Relaxed structures from a DFT study of the coincidence interface of Cu(111) with W(110)

They can include metastable forms and reference structures, such as a clean host or a free molecule. Learned potentials proposed many of the starting structures, and made any amorphous part.

A periodic cell (Cu121W64), relaxed in r2SCAN with the first 36 atoms held:
185
Lattice="0 8.7579 0 -12.641 0 0 0 0.7303 21.6054" pbc="T T T"
Cu -2.719 0.145 1.141
Cu -7.755 0.584 1.145
Cu -1.443 2.225 1.078
Cu -11.514 2.334 1.141
Cu -6.479 2.773 1.145
Cu -0.149 4.414 1.078
Cu -2.719 4.524 1.141
Cu -7.755 4.963 1.145
Cu -1.443 6.604 1.078
Cu -11.514 6.713 1.141
Cu -6.479 7.152 1.145
Cu -0.149 8.793 1.078
Cu -10.264 0.313 1.203
Cu -5.219 0.48 1.193
Cu -3.969 2.503 1.203
Cu -9.015 2.67 1.193
Cu -10.264 4.692 1.203
Cu -5.219 4.859 1.193
Cu -3.969 6.882 1.203
Cu -9.015 7.049 1.193
W -6.326 2.131 20.519
W -9.49 2.154 20.526
W -3.163 2.186 20.507
W -0.008 2.207 20.482
W -7.908 4.32 20.519
W -4.744 4.343 20.526
W -11.07 4.376 20.507
W -1.585 4.397 20.482
W -9.49 6.533 20.526
W -6.326 6.51 20.519
W -3.163 6.565 20.507
W -0.008 6.586 20.482
W -7.908 8.699 20.519
W -4.744 8.722 20.526
W -11.07 8.755 20.507
W -1.585 8.776 20.482
Cu -2.72 1.732 3.205
Cu -0.175 1.699 3.173
Cu -10.265 1.805 3.247
Cu -11.543 3.924 3.205
Cu -1.446 3.886 3.166
Cu -3.998 3.984 3.241
Cu -2.723 6.114 3.191
Cu -0.174 6.081 3.16
Cu -10.26 6.181 3.241
Cu -11.538 8.309 3.196
Cu -1.447 8.273 3.162
Cu -4.006 8.372 3.23
Cu -6.521 8.468 3.244
Cu -7.755 1.901 3.257
Cu -5.264 1.862 3.263
Cu -9.003 4.052 3.274
Cu -6.511 4.082 3.265
Cu -5.269 6.237 3.256
Cu -7.754 6.269 3.267
Cu -8.994 8.437 3.255
Cu -1.456 1.021 5.245
Cu -0.198 3.197 5.229
Cu -11.567 5.42 5.233
Cu -1.457 5.395 5.203
Cu -2.729 7.617 5.218
Cu -0.191 7.6 5.203
Cu -11.568 1.041 5.255
Cu -9.029 1.113 5.314
Cu -6.524 1.124 5.321
Cu -3.992 1.066 5.286
Cu -2.717 3.213 5.25
Cu -10.306 3.265 5.301
Cu -7.774 3.31 5.342
Cu -5.251 3.286 5.328
Cu -3.992 5.443 5.264
Cu -9.037 5.48 5.336
Cu -6.514 5.49 5.345
Cu -10.273 7.659 5.255
Cu -7.775 7.685 5.33
Cu -5.288 7.682 5.276
Cu -0.219 4.632 7.249
Cu -11.529 6.918 7.211
Cu -4.058 6.936 7.229
Cu -1.473 6.86 7.227
Cu -2.725 0.293 7.318
Cu -0.213 0.284 7.307
Cu -10.309 0.358 7.331
Cu -11.598 2.484 7.324
Cu -2.719 4.641 7.271
Cu -7.792 0.397 7.379
Cu -5.278 0.375 7.352
Cu -3.984 2.5 7.351
Cu -1.468 2.473 7.351
Cu -9.06 2.568 7.38
Cu -6.524 2.575 7.394
Cu -10.342 4.722 7.359
Cu -5.242 4.736 7.386
Cu -7.792 4.764 7.41
Cu -9.043 6.945 7.38
Cu -6.543 6.952 7.394
Cu -2.921 6.133 9.122
Cu -0.049 6.118 9.108
Cu -11.565 8.33 9.346
Cu -2.723 1.68 9.411
Cu -0.236 1.672 9.411
Cu -10.347 1.818 9.408
Cu -5.267 1.845 9.432
Cu -7.807 1.904 9.447
Cu -11.631 3.908 9.379
Cu -3.98 3.929 9.402
Cu -9.078 4.048 9.439
Cu -10.307 6.181 9.401
Cu -5.311 6.199 9.426
Cu -1.477 8.216 9.4
Cu -4.045 8.349 9.352
Cu -9.058 8.456 9.416
Cu -6.554 8.47 9.43
Cu -1.481 3.93 9.516
Cu -6.545 4.062 9.454
Cu -7.811 6.273 9.482
Cu -1.478 6.146 10.834
Cu -11.733 5.317 11.434
Cu -3.913 5.371 11.436
Cu -10.205 7.648 11.434
Cu -11.418 0.903 11.485
Cu -4.24 0.91 11.483
Cu -9.049 1.303 11.523
Cu -3.003 2.799 11.543
Cu -10.325 3.348 11.472
Cu -5.33 3.416 11.501
Cu -9.113 5.597 11.529
Cu -12.578 7.587 11.534
Cu -3.044 7.6 11.51
Cu -5.431 7.676 11.454
Cu -1.511 0.747 11.559
Cu -6.596 1.344 11.553
Cu -0.052 2.803 11.562
Cu -7.832 3.535 11.584
Cu -6.554 5.633 11.555
Cu -7.821 7.917 11.561
Cu -1.551 4.416 12.057
W -4.74 6.542 13.745
W -11.035 6.557 13.737
W -1.567 6.588 13.683
W -7.89 2.134 13.802
W -11.013 2.173 13.77
W -4.764 2.159 13.774
W -1.568 2.218 13.788
W -9.457 4.337 13.783
W -6.325 4.328 13.796
W -12.537 4.376 13.844
W -3.241 4.363 13.837
W -7.891 6.516 13.772
W -9.463 8.719 13.758
W -6.314 8.708 13.77
W -12.635 8.791 13.772
W -3.142 8.781 13.769
W -12.632 2.184 16.022
W -9.472 2.158 16.028
W -6.318 2.152 16.032
W -3.16 2.177 16.025
W -7.896 4.347 16.032
W -11.043 4.367 16.034
W -4.746 4.358 16.038
W -1.576 4.385 16.009
W -9.474 6.545 16.012
W -6.316 6.538 16.018
W -12.637 6.572 15.988
W -3.154 6.565 15.991
W -11.054 8.743 16.004
W -7.895 8.718 16.022
W -4.736 8.735 16.01
W -1.576 8.753 15.998
W -1.582 6.57 18.248
W -11.059 2.175 18.268
W -7.9 2.151 18.282
W -4.741 2.162 18.277
W -1.582 2.186 18.254
W -6.32 4.344 18.281
W -9.48 4.354 18.279
W -3.161 4.371 18.266
W 0 4.381 18.257
W -7.9 6.532 18.28
W -4.739 6.546 18.271
W -11.061 6.559 18.262
W -9.481 8.729 18.274
W -6.319 8.719 18.277
W -3.163 8.745 18.263
W -12.64 8.754 18.254

A periodic cell (Cu121W64), relaxed in r2SCAN with the first 36 atoms held:
185
Lattice="0 8.7579 0 -12.641 0 0 0 0.7303 21.6054" pbc="T T T"
Cu -2.719 0.145 1.141
Cu -7.755 0.584 1.145
Cu -1.443 2.225 1.078
Cu -11.514 2.334 1.141
Cu -6.479 2.773 1.145
Cu -0.149 4.414 1.078
Cu -2.719 4.524 1.141
Cu -7.755 4.963 1.145
Cu -1.443 6.604 1.078
Cu -11.514 6.713 1.141
Cu -6.479 7.152 1.145
Cu -0.149 8.793 1.078
Cu -10.264 0.313 1.203
Cu -5.219 0.48 1.193
Cu -3.969 2.503 1.203
Cu -9.015 2.67 1.193
Cu -10.264 4.692 1.203
Cu -5.219 4.859 1.193
Cu -3.969 6.882 1.203
Cu -9.015 7.049 1.193
W -6.326 2.131 20.519
W -9.49 2.154 20.526
W -3.163 2.186 20.507
W -0.008 2.207 20.482
W -7.908 4.32 20.519
W -4.744 4.343 20.526
W -11.07 4.376 20.507
W -1.585 4.397 20.482
W -9.49 6.533 20.526
W -6.326 6.51 20.519
W -3.163 6.565 20.507
W -0.008 6.586 20.482
W -7.908 8.699 20.519
W -4.744 8.722 20.526
W -11.07 8.755 20.507
W -1.585 8.776 20.482
Cu -2.697 1.739 3.212
Cu -0.147 1.706 3.172
Cu -10.23 1.8 3.249
Cu -7.723 1.881 3.248
Cu -11.51 3.927 3.205
Cu -1.42 3.894 3.174
Cu -3.967 3.991 3.237
Cu -6.481 4.074 3.245
Cu -2.688 6.123 3.2
Cu -0.146 6.085 3.172
Cu -10.238 6.184 3.238
Cu -7.726 6.265 3.249
Cu -11.513 8.31 3.205
Cu -1.418 8.277 3.173
Cu -6.481 8.437 3.242
Cu -5.232 1.85 3.257
Cu -8.972 4.047 3.256
Cu -5.231 6.235 3.258
Cu -8.97 8.426 3.268
Cu -3.97 8.369 3.251
Cu -1.402 1.033 5.233
Cu -0.135 3.222 5.226
Cu -11.508 5.428 5.248
Cu -1.399 5.412 5.229
Cu -0.136 7.602 5.233
Cu -11.508 1.05 5.253
Cu -6.462 1.038 5.279
Cu -8.965 1.086 5.337
Cu -3.946 1.066 5.31
Cu -2.675 3.234 5.259
Cu -10.233 3.258 5.294
Cu -7.72 3.283 5.3
Cu -5.199 3.274 5.287
Cu -8.987 5.475 5.3
Cu -6.462 5.481 5.301
Cu -3.922 5.456 5.269
Cu -10.246 7.645 5.29
Cu -5.194 7.644 5.326
Cu -2.662 7.62 5.259
Cu -7.722 7.654 5.334
Cu -6.445 2.396 7.23
Cu -2.64 0.326 7.321
Cu -0.124 0.313 7.293
Cu -11.5 2.514 7.303
Cu -1.385 2.505 7.281
Cu -10.235 4.714 7.341
Cu -2.643 4.7 7.308
Cu -0.12 4.695 7.276
Cu -7.726 4.754 7.319
Cu -5.151 4.751 7.292
Cu -11.507 6.888 7.313
Cu -1.381 6.879 7.298
Cu -10.245 0.343 7.351
Cu -7.708 0.311 7.435
Cu -5.174 0.304 7.42
Cu -8.946 2.536 7.397
Cu -3.936 2.522 7.366
Cu -8.991 6.921 7.372
Cu -6.443 6.925 7.388
Cu -3.893 6.906 7.352
Cu -6.406 3.75 9.041
Cu -11.515 3.975 9.346
Cu -1.345 3.962 9.327
Cu -0.114 1.749 9.353
Cu -10.272 1.823 9.393
Cu -2.582 1.798 9.362
Cu -8.939 4.043 9.431
Cu -3.9 4.019 9.394
Cu -2.618 6.147 9.387
Cu -0.114 6.133 9.364
Cu -10.243 6.175 9.407
Cu -5.166 6.241 9.406
Cu -7.704 6.271 9.415
Cu -11.518 8.325 9.378
Cu -1.35 8.311 9.368
Cu -9.015 8.406 9.448
Cu -3.836 8.376 9.424
Cu -7.734 1.78 9.522
Cu -5.106 1.762 9.503
Cu -6.42 8.403 9.591
Cu -6.466 4.814 10.919
Cu -2.472 3.334 11.406
Cu -10.372 3.368 11.433
Cu -11.541 0.944 11.458
Cu -1.298 0.894 11.472
Cu -3.617 1.345 11.536
Cu -0.101 3.089 11.47
Cu -11.482 5.401 11.457
Cu -1.347 5.362 11.466
Cu -3.965 5.623 11.474
Cu -8.885 5.681 11.509
Cu -0.095 7.462 11.512
Cu -2.574 7.586 11.466
Cu -10.265 7.661 11.477
Cu -9.207 1.35 11.569
Cu -6.407 1.525 11.647
Cu -8.008 3.39 11.64
Cu -4.856 3.387 11.588
Cu -7.889 8.269 11.649
Cu -4.901 8.28 11.632
Cu -6.368 6.646 11.956
W -11.087 2.2 13.736
W -1.605 2.212 13.726
W -6.35 4.349 13.698
W -3.184 4.378 13.741
W -0.022 4.404 13.724
W -7.922 2.126 13.828
W -4.776 2.139 13.809
W -9.512 4.364 13.767
W -7.982 6.544 13.849
W -11.09 6.579 13.757
W -4.711 6.557 13.832
W -1.597 6.59 13.753
W -9.534 8.744 13.803
W -6.351 8.711 13.83
W -3.157 8.76 13.779
W -0.022 8.787 13.757
W -9.505 2.173 16.023
W -6.339 2.168 16.03
W -3.176 2.182 16.006
W -0.019 2.198 15.991
W -7.918 4.348 16.014
W -11.082 4.371 15.999
W -4.761 4.355 16.003
W -1.598 4.378 15.988
W -9.508 6.547 16.039
W -6.339 6.533 16.029
W -3.171 6.556 16.023
W -0.019 6.568 15.998
W -4.754 8.737 16.042
W -11.085 8.755 16.016
W -1.594 8.762 16.006
W -7.924 8.73 16.053
W -1.594 2.193 18.249
W -11.075 2.184 18.262
W -7.915 2.159 18.282
W -4.753 2.169 18.276
W -6.333 4.344 18.275
W -9.494 4.355 18.274
W -3.175 4.368 18.26
W -0.013 4.38 18.25
W -7.914 6.531 18.283
W -4.753 6.541 18.278
W -11.075 6.558 18.265
W -1.594 6.567 18.253
W -9.495 8.736 18.281
W -6.333 8.724 18.281
W -3.174 8.749 18.267
W -0.013 8.76 18.253

A slab (Cu120W64), relaxed in r2SCAN with the first 36 atoms held:
184
Lattice="0 8.7579 0 -12.641 0 0 0 0 32.4468" pbc="T T F"
W -1.585 0.018 13.24
W -0.008 2.207 13.24
W -1.585 4.397 13.24
W -0.008 6.586 13.24
W -6.325 2.131 13.277
W -9.49 2.154 13.284
W -3.163 2.186 13.265
W -7.908 4.32 13.277
W -4.744 4.343 13.284
W -11.07 4.376 13.265
W -9.49 6.533 13.284
W -6.325 6.51 13.277
W -3.163 6.565 13.265
W -7.908 8.699 13.277
W -4.744 8.722 13.284
W -11.07 8.755 13.265
Cu -0.149 0.766 15.442
Cu -1.443 2.955 15.442
Cu -0.149 5.145 15.442
Cu -1.443 7.334 15.442
Cu -2.719 0.875 15.505
Cu -7.754 1.314 15.509
Cu -11.514 3.065 15.505
Cu -6.479 3.503 15.509
Cu -2.719 5.254 15.505
Cu -7.754 5.693 15.509
Cu -11.514 7.444 15.505
Cu -6.479 7.882 15.509
Cu -10.264 1.044 15.567
Cu -5.218 1.21 15.557
Cu -3.969 3.233 15.567
Cu -9.015 3.4 15.557
Cu -10.264 5.423 15.567
Cu -5.218 5.589 15.557
Cu -3.969 7.612 15.567
Cu -9.015 7.779 15.557
W -11.065 2.175 6.561
W -7.906 2.169 6.568
W -4.749 2.172 6.565
W -1.587 2.178 6.558
W -9.485 4.362 6.565
W -6.327 4.359 6.568
W -3.169 4.365 6.561
W -0.005 4.367 6.558
W -7.906 6.548 6.568
W -11.065 6.554 6.561
W -4.749 6.551 6.565
W -1.587 6.557 6.558
W -9.485 8.741 6.565
W -6.327 8.738 6.568
W -3.169 8.744 6.561
W -0.005 8.746 6.558
W -9.485 2.171 8.763
W -6.327 2.168 8.765
W -3.168 2.175 8.757
W -0.005 2.178 8.751
W -11.065 4.364 8.757
W -7.906 4.358 8.765
W -4.748 4.361 8.763
W -1.587 4.367 8.751
W -6.327 6.547 8.765
W -9.485 6.55 8.763
W -3.168 6.554 8.757
W -0.005 6.557 8.751
W -11.065 8.743 8.757
W -7.906 8.737 8.765
W -4.748 8.74 8.763
W -1.587 8.746 8.751
W -11.065 2.178 11.02
W -7.907 2.156 11.032
W -4.747 2.166 11.03
W -1.588 2.187 11.011
W -6.327 4.345 11.032
W -9.486 4.355 11.03
W -3.169 4.367 11.02
W -0.005 4.376 11.011
W -7.907 6.535 11.032
W -4.747 6.545 11.03
W -11.065 6.557 11.02
W -1.588 6.566 11.011
W -9.486 8.734 11.03
W -6.327 8.724 11.032
W -3.169 8.746 11.02
W -0.005 8.755 11.011
Cu -11.528 0.287 17.583
Cu -3.982 0.346 17.617
Cu -1.432 0.255 17.553
Cu -8.987 0.401 17.634
Cu -6.495 0.43 17.625
Cu -0.161 2.445 17.553
Cu -10.251 2.536 17.617
Cu -2.705 2.477 17.583
Cu -7.738 2.619 17.625
Cu -5.246 2.59 17.634
Cu -1.432 4.634 17.553
Cu -11.528 4.666 17.583
Cu -3.982 4.725 17.617
Cu -8.987 4.78 17.634
Cu -6.495 4.809 17.625
Cu -0.161 6.824 17.553
Cu -10.251 6.915 17.617
Cu -2.705 6.856 17.583
Cu -7.738 6.998 17.625
Cu -5.246 6.969 17.634
Cu -11.538 1.786 19.642
Cu -1.428 1.772 19.625
Cu -2.696 3.976 19.642
Cu -0.164 3.961 19.625
Cu -11.538 6.165 19.642
Cu -1.428 6.151 19.625
Cu -0.164 8.34 19.625
Cu -2.696 8.355 19.642
Cu -9.004 1.825 19.692
Cu -6.489 1.832 19.7
Cu -3.964 1.807 19.67
Cu -10.269 3.997 19.67
Cu -7.744 4.022 19.7
Cu -5.23 4.014 19.692
Cu -9.004 6.204 19.692
Cu -6.489 6.211 19.7
Cu -3.964 6.186 19.67
Cu -10.269 8.376 19.67
Cu -7.744 8.401 19.7
Cu -5.23 8.393 19.692
Cu -10.276 1.07 21.729
Cu -5.222 1.079 21.748
Cu -2.692 1.06 21.709
Cu -0.164 1.053 21.696
Cu -11.541 3.249 21.709
Cu -1.428 3.242 21.696
Cu -9.012 3.268 21.748
Cu -3.957 3.26 21.729
Cu -10.276 5.449 21.729
Cu -2.692 5.439 21.709
Cu -0.164 5.431 21.696
Cu -5.222 5.458 21.748
Cu -11.541 7.628 21.709
Cu -9.012 7.647 21.748
Cu -3.957 7.639 21.729
Cu -1.428 7.621 21.696
Cu -7.748 1.082 21.758
Cu -6.485 3.272 21.758
Cu -7.748 5.461 21.758
Cu -6.485 7.651 21.758
Cu -11.543 0.323 23.769
Cu -9.014 0.334 23.8
Cu -6.484 0.336 23.809
Cu -3.955 0.329 23.785
Cu -1.427 0.318 23.758
Cu -10.279 2.519 23.785
Cu -7.749 2.526 23.809
Cu -5.219 2.524 23.8
Cu -2.69 2.512 23.769
Cu -0.165 2.508 23.758
Cu -11.543 4.702 23.769
Cu -9.014 4.713 23.8
Cu -6.484 4.715 23.809
Cu -3.955 4.708 23.785
Cu -1.427 4.697 23.758
Cu -10.279 6.898 23.785
Cu -7.749 6.905 23.809
Cu -5.219 6.903 23.8
Cu -2.69 6.891 23.769
Cu -0.165 6.887 23.758
Cu -11.545 1.78 25.814
Cu -9.017 1.789 25.84
Cu -6.483 1.79 25.848
Cu -3.951 1.785 25.827
Cu -1.427 1.778 25.805
Cu -10.283 3.974 25.827
Cu -7.75 3.979 25.848
Cu -5.216 3.978 25.84
Cu -2.688 3.97 25.814
Cu -0.166 3.968 25.805
Cu -11.545 6.159 25.814
Cu -9.017 6.168 25.84
Cu -6.483 6.169 25.848
Cu -3.951 6.164 25.827
Cu -1.427 6.157 25.805
Cu -2.688 8.349 25.814
Cu -0.166 8.347 25.805
Cu -10.283 8.353 25.827
Cu -7.75 8.358 25.848
Cu -5.216 8.357 25.84

A slab (Cu120W64), relaxed in r2SCAN with the first 36 atoms held:
184
Lattice="0 8.7579 0 -12.641 0 0 0 0 32.629" pbc="T T F"
W -1.585 0.018 15.523
W -3.163 2.186 15.548
W -0.008 2.207 15.523
W -11.07 4.376 15.548
W -1.585 4.397 15.523
W -3.163 6.565 15.548
W -0.008 6.586 15.523
W -11.07 8.755 15.548
W -6.326 2.131 15.56
W -9.49 2.154 15.566
W -7.908 4.32 15.56
W -4.744 4.343 15.566
W -9.49 6.533 15.566
W -6.326 6.51 15.56
W -7.908 8.699 15.56
W -4.744 8.722 15.566
Cu -0.149 0.766 17.725
Cu -1.443 2.955 17.725
Cu -0.149 5.145 17.725
Cu -1.443 7.334 17.725
Cu -2.719 0.875 17.788
Cu -10.264 1.044 17.849
Cu -5.219 1.21 17.839
Cu -7.755 1.314 17.792
Cu -11.514 3.065 17.788
Cu -3.969 3.233 17.849
Cu -9.015 3.4 17.839
Cu -6.479 3.503 17.792
Cu -2.719 5.254 17.788
Cu -10.264 5.423 17.849
Cu -5.219 5.589 17.839
Cu -7.755 5.693 17.792
Cu -11.514 7.444 17.788
Cu -3.969 7.612 17.849
Cu -9.015 7.779 17.839
Cu -6.479 7.882 17.792
Cu -3.871 1.139 6.521
Cu -2.615 3.121 6.547
Cu -10.193 3.216 6.519
Cu -3.871 5.518 6.521
Cu -2.615 7.5 6.547
Cu -10.193 7.595 6.519
Cu -11.444 0.839 6.602
Cu -1.359 0.775 6.646
Cu -8.938 1.232 6.557
Cu -5.121 3.514 6.612
Cu -11.444 5.218 6.602
Cu -1.359 5.154 6.646
Cu -8.938 5.611 6.557
Cu -5.121 7.893 6.612
Cu -6.396 1.425 6.684
Cu -0.075 2.924 6.674
Cu -7.681 3.575 6.657
Cu -6.396 5.804 6.684
Cu -0.075 7.303 6.674
Cu -7.681 7.954 6.657
W -0.004 0.016 8.822
W -7.91 2.14 8.824
W -4.746 2.15 8.809
W -11.062 2.192 8.803
W -1.592 2.201 8.813
W -6.327 4.326 8.833
W -9.487 4.352 8.796
W -3.171 4.368 8.791
W -0.004 4.395 8.822
W -7.91 6.519 8.824
W -4.746 6.529 8.809
W -11.062 6.57 8.803
W -1.592 6.58 8.813
W -9.487 8.731 8.796
W -6.327 8.705 8.833
W -3.171 8.747 8.791
W -9.487 2.166 11.046
W -3.169 2.175 11.04
W -0.005 2.189 11.041
W -11.064 4.37 11.042
W -4.747 4.35 11.049
W -1.589 4.376 11.04
W -9.487 6.545 11.046
W -3.169 6.554 11.04
W -0.005 6.568 11.041
W -11.064 8.749 11.042
W -4.747 8.729 11.049
W -1.589 8.755 11.04
W -6.327 2.152 11.056
W -7.909 4.344 11.054
W -6.327 6.531 11.056
W -7.909 8.723 11.054
W -0.005 -0.001 13.293
W -11.065 2.179 13.302
W -7.908 2.152 13.315
W -4.747 2.163 13.312
W -1.588 2.188 13.292
W -6.327 4.341 13.315
W -9.486 4.354 13.311
W -3.169 4.367 13.301
W -0.005 4.378 13.293
W -7.908 6.531 13.315
W -4.747 6.542 13.312
W -11.065 6.558 13.302
W -1.588 6.567 13.292
W -9.486 8.732 13.311
W -6.327 8.72 13.315
W -3.169 8.746 13.301
Cu -1.432 0.252 19.83
Cu -0.161 2.441 19.83
Cu -1.432 4.631 19.83
Cu -0.161 6.82 19.83
Cu -11.527 0.284 19.862
Cu -3.984 0.344 19.898
Cu -8.986 0.398 19.917
Cu -6.496 0.427 19.909
Cu -10.25 2.533 19.898
Cu -2.707 2.474 19.862
Cu -7.738 2.617 19.909
Cu -5.248 2.588 19.917
Cu -11.527 4.663 19.862
Cu -3.984 4.723 19.898
Cu -8.986 4.777 19.917
Cu -6.496 4.806 19.909
Cu -10.25 6.912 19.898
Cu -2.707 6.853 19.862
Cu -7.738 6.996 19.909
Cu -5.248 6.967 19.917
Cu -11.537 1.78 21.918
Cu -3.966 1.802 21.95
Cu -1.429 1.765 21.899
Cu -10.268 3.992 21.95
Cu -2.697 3.97 21.918
Cu -0.164 3.954 21.899
Cu -1.429 6.144 21.899
Cu -11.537 6.159 21.918
Cu -3.966 6.181 21.95
Cu -2.697 8.349 21.918
Cu -0.164 8.333 21.899
Cu -10.268 8.371 21.95
Cu -9.003 1.82 21.975
Cu -6.49 1.827 21.984
Cu -7.744 4.017 21.984
Cu -5.231 4.009 21.975
Cu -9.003 6.199 21.975
Cu -6.49 6.206 21.984
Cu -7.744 8.396 21.984
Cu -5.231 8.388 21.975
Cu -2.693 1.046 23.977
Cu -0.164 1.039 23.961
Cu -10.276 1.057 24.003
Cu -7.748 1.069 24.039
Cu -5.223 1.066 24.026
Cu -11.541 3.236 23.977
Cu -3.958 3.247 24.003
Cu -1.428 3.229 23.961
Cu -9.011 3.255 24.026
Cu -6.486 3.259 24.039
Cu -10.276 5.436 24.003
Cu -7.748 5.448 24.039
Cu -5.223 5.445 24.026
Cu -2.693 5.425 23.977
Cu -0.164 5.418 23.961
Cu -11.541 7.615 23.977
Cu -9.011 7.634 24.026
Cu -6.486 7.638 24.039
Cu -3.958 7.626 24.003
Cu -1.428 7.608 23.961
Cu -11.547 0.316 26.022
Cu -3.949 0.322 26.044
Cu -1.427 0.311 26.007
Cu -10.285 2.512 26.044
Cu -2.687 2.505 26.022
Cu -0.166 2.501 26.007
Cu -11.547 4.695 26.022
Cu -3.949 4.701 26.044
Cu -1.427 4.69 26.007
Cu -10.285 6.891 26.044
Cu -2.687 6.884 26.022
Cu -0.166 6.88 26.007
Cu -9.019 0.329 26.065
Cu -6.483 0.332 26.077
Cu -7.751 2.522 26.077
Cu -5.215 2.518 26.065
Cu -9.019 4.708 26.065
Cu -6.483 4.711 26.077
Cu -7.751 6.901 26.077
Cu -5.215 6.897 26.065
